Relaxed structures from a DFT study of N on O's site in Al2O3 (R-3c)

They can include metastable forms, forms that only their symmetry keeps from distorting, and reference structures, such as a clean host or a free molecule. Many lattices were held, and may come from another functional. Learned potentials proposed many of the starting structures, and made any amorphous part.

A supercell with the defect (76 Al, 1 N and 113 O atoms, charge +2, net moment 1 μB), relaxed in HSE06:
190
Lattice="4.7596 10.9917 -4.3321 7.1393 -9.6178 -4.3321 -11.8989 -1.374 -4.3321" pbc="T T T"
Al -0.009 0.004 -11.07
Al -0.012 -2.734 -10.588
Al -2.394 1.366 -10.574
Al 2.359 1.374 -10.58
O 1.649 -2.842 -9.752
O 4.031 -1.251 -9.762
O 6.215 0.015 -9.768
O 4.037 1.275 -9.777
O -3.118 5.374 -9.751
O -3.084 -5.397 -9.74
O -0.913 -4.125 -9.746
O -3.107 -2.865 -9.749
O -0.74 -1.256 -9.74
O -3.334 0.011 -9.695
O 1.45 0.005 -9.749
O -0.743 1.261 -9.738
O -3.154 2.816 -9.684
O 1.642 2.861 -9.735
O -0.944 4.105 -9.74
Al -4.854 2.838 -9.037
Al -4.75 -5.496 -8.903
Al 0.008 -5.486 -8.898
Al -2.384 -1.383 -8.902
Al 2.381 -1.359 -8.91
Al 7.138 -1.366 -8.913
Al -0.005 2.736 -8.899
Al 4.757 2.752 -8.911
Al -2.385 6.872 -8.914
Al -4.837 -0.142 -8.475
Al -4.769 -8.242 -8.407
Al -2.374 -4.128 -8.423
Al 2.392 -4.101 -8.409
Al -0.007 -0.001 -8.423
Al 4.757 0.001 -8.434
Al 9.52 0 -8.416
Al -2.364 4.123 -8.43
Al 2.369 4.119 -8.416
Al -4.761 8.262 -8.437
O -3.847 -9.619 -7.579
O -6.428 -8.355 -7.562
O -1.71 -8.346 -7.566
O -4.04 -6.762 -7.568
O 0.763 -6.801 -7.643
O -6.217 -5.496 -7.577
O -1.442 -5.519 -7.592
O 3.31 -5.489 -7.585
O -4.022 -4.25 -7.581
O 0.735 -4.248 -7.58
O 5.499 -4.224 -7.58
O -6.414 -2.646 -7.585
O -1.641 -2.64 -7.581
O 3.114 -2.627 -7.589
O 7.877 -2.632 -7.58
O -3.839 -1.426 -7.591
O 0.92 -1.373 -7.586
O 5.684 -1.371 -7.596
O 10.446 -1.371 -7.576
O -6.478 -0.153 -7.633
O -1.67 -0.099 -7.565
O 3.107 -0.106 -7.594
O 7.867 -0.105 -7.58
O 0.717 1.488 -7.575
O 5.484 1.492 -7.589
O 10.231 1.486 -7.565
O -1.485 2.734 -7.561
O -6.161 2.765 -7.626
O 3.299 2.75 -7.588
O 8.051 2.75 -7.571
O -4.024 4.012 -7.602
O 0.714 4.01 -7.578
O 5.489 4.012 -7.581
O -6.403 5.618 -7.587
O -1.655 5.611 -7.583
O 3.104 5.606 -7.587
O -3.831 6.894 -7.596
O 0.925 6.864 -7.577
O -6.409 8.142 -7.582
O -1.645 8.142 -7.591
O -4.021 9.755 -7.604
N -4.304 1.151 -7.106
Al -7.145 -6.858 -6.75
Al -7.154 1.372 -6.847
Al 7.13 1.373 -6.763
Al 4.748 5.512 -6.765
Al -2.376 9.625 -6.755
Al -2.406 -6.852 -6.714
Al 2.39 -6.865 -6.743
Al -4.76 -2.778 -6.74
Al 0.013 -2.751 -6.74
Al 4.762 -2.742 -6.743
Al 9.524 -2.744 -6.734
Al 2.376 1.37 -6.748
Al -0.003 5.502 -6.734
Al -4.766 5.588 -6.747
Al -2.261 1.366 -6.619
Al -4.77 -5.508 -6.255
Al -7.132 -1.383 -6.269
Al -2.359 -1.414 -6.261
Al 2.373 -1.374 -6.267
Al 7.141 -1.389 -6.27
Al -9.5 2.749 -6.264
Al 4.741 2.748 -6.269
Al -2.366 6.884 -6.26
Al 2.375 6.878 -6.255
Al 7.14 6.908 -6.29
Al 2.392 -9.609 -6.239
Al -0.006 -5.487 -6.248
Al 4.771 -5.493 -6.239
Al 0.029 2.773 -6.247
Al -4.63 2.995 -6.237
O -5.197 1.238 -5.978
O 6.187 5.558 -5.456
O 4.033 -9.718 -5.417
O 1.65 -8.13 -5.431
O 6.419 -8.123 -5.398
O -0.919 -6.87 -5.429
O 3.837 -6.876 -5.42
O -3.115 -5.611 -5.411
O 1.649 -5.615 -5.43
O 6.422 -5.607 -5.402
O -5.49 -4.018 -5.416
O -0.733 -4.011 -5.42
O 4.032 -4.014 -5.416
O -3.301 -2.761 -5.41
O 1.459 -2.751 -5.429
O 6.22 -2.752 -5.418
O -8.058 -2.738 -5.422
O -10.239 -1.473 -5.42
O -5.467 -1.483 -5.429
O -0.717 -1.489 -5.415
O 4.02 -1.498 -5.426
O -3.025 0.077 -5.375
O 1.65 0.112 -5.42
O 6.379 0.091 -5.442
O -7.78 0.161 -5.415
O -10.412 1.381 -5.415
O -0.885 1.394 -5.377
O 3.825 1.373 -5.43
O -7.742 2.59 -5.438
O 1.661 2.643 -5.417
O 6.408 2.638 -5.39
O -3.055 2.674 -5.39
O -0.714 4.247 -5.407
O 4.038 4.243 -5.414
O -5.487 4.278 -5.404
O -3.304 5.503 -5.428
O 1.465 5.503 -5.411
O -0.723 6.766 -5.419
O 4.022 6.773 -5.414
O 1.652 8.365 -5.411
O 6.411 8.373 -5.423
O 3.839 9.63 -5.407
Al 4.763 -8.242 -4.562
Al -2.376 -4.127 -4.568
Al 2.376 -4.12 -4.591
Al -9.532 -0.004 -4.58
Al 0.016 -0.013 -4.558
Al 4.708 -0.024 -4.591
Al 2.38 4.129 -4.582
Al 4.761 8.261 -4.577
Al -4.658 -0.096 -4.533
Al -2.344 4.162 -4.543
Al 2.378 -6.869 -4.098
Al -4.756 -2.78 -4.091
Al 4.762 -2.757 -4.096
Al -0.002 -2.744 -4.097
Al 2.366 1.373 -4.104
Al 0.018 5.506 -4.086
Al 4.737 5.535 -4.108
Al -7.265 1.373 -3.992
Al -2.34 1.397 -4.026
O 0.921 -4.114 -3.271
O 3.107 -2.857 -3.256
O -6.191 0.041 -3.327
O 3.283 0 -3.251
O -4.032 1.264 -3.295
O 3.106 2.865 -3.266
O 3.104 -5.389 -3.249
O -1.649 -2.859 -3.248
O -4.023 -1.278 -3.238
O 0.726 -1.26 -3.249
O -1.448 0.005 -3.228
O 0.734 1.269 -3.239
O -1.634 2.877 -3.222
O 0.937 4.129 -3.244
O 3.127 5.379 -3.233
Al -2.363 -1.379 -2.392
Al 2.376 -1.368 -2.417
Al 0.021 2.759 -2.392
Al 0.002 0.011 -1.916
